Relaxed crystal structures

PbP2S6 (R3), relaxed in r2SCAN+rVV10:
{"group": "R3", "cell": {"a": 6.112, "c": 19.414}, "sites": [["Pb", "3a", 0, 0, 0], ["P", "3a", 0, 0, 0.2743], ["P", "3a", 0, 0, 0.3908], ["S", "9b", 0.0105, 0.3544, 0.0866], ["S", "9b", 0.0123, 0.6611, 0.9123]]}

SnAs2S6 (R3), relaxed in r2SCAN+rVV10:
{"group": "R3", "cell": {"a": 6.183, "c": 19.674}, "sites": [["Sn", "3a", 0, 0, 0], ["As", "3a", 0, 0, 0.2705], ["As", "3a", 0, 0, 0.3936], ["S", "9b", 0.0052, 0.3184, 0.0869], ["S", "9b", 0.0055, 0.6899, 0.912]]}

GeAs2S6 (R3), relaxed in r2SCAN+rVV10:
{"group": "R3", "cell": {"a": 6.067, "c": 19.237}, "sites": [["Ge", "3a", 0, 0, 0], ["As", "3a", 0, 0, 0.2695], ["As", "3a", 0, 0, 0.394], ["S", "9b", 0.004, 0.3009, 0.0851], ["S", "9b", 0.0032, 0.7051, 0.9139]]}
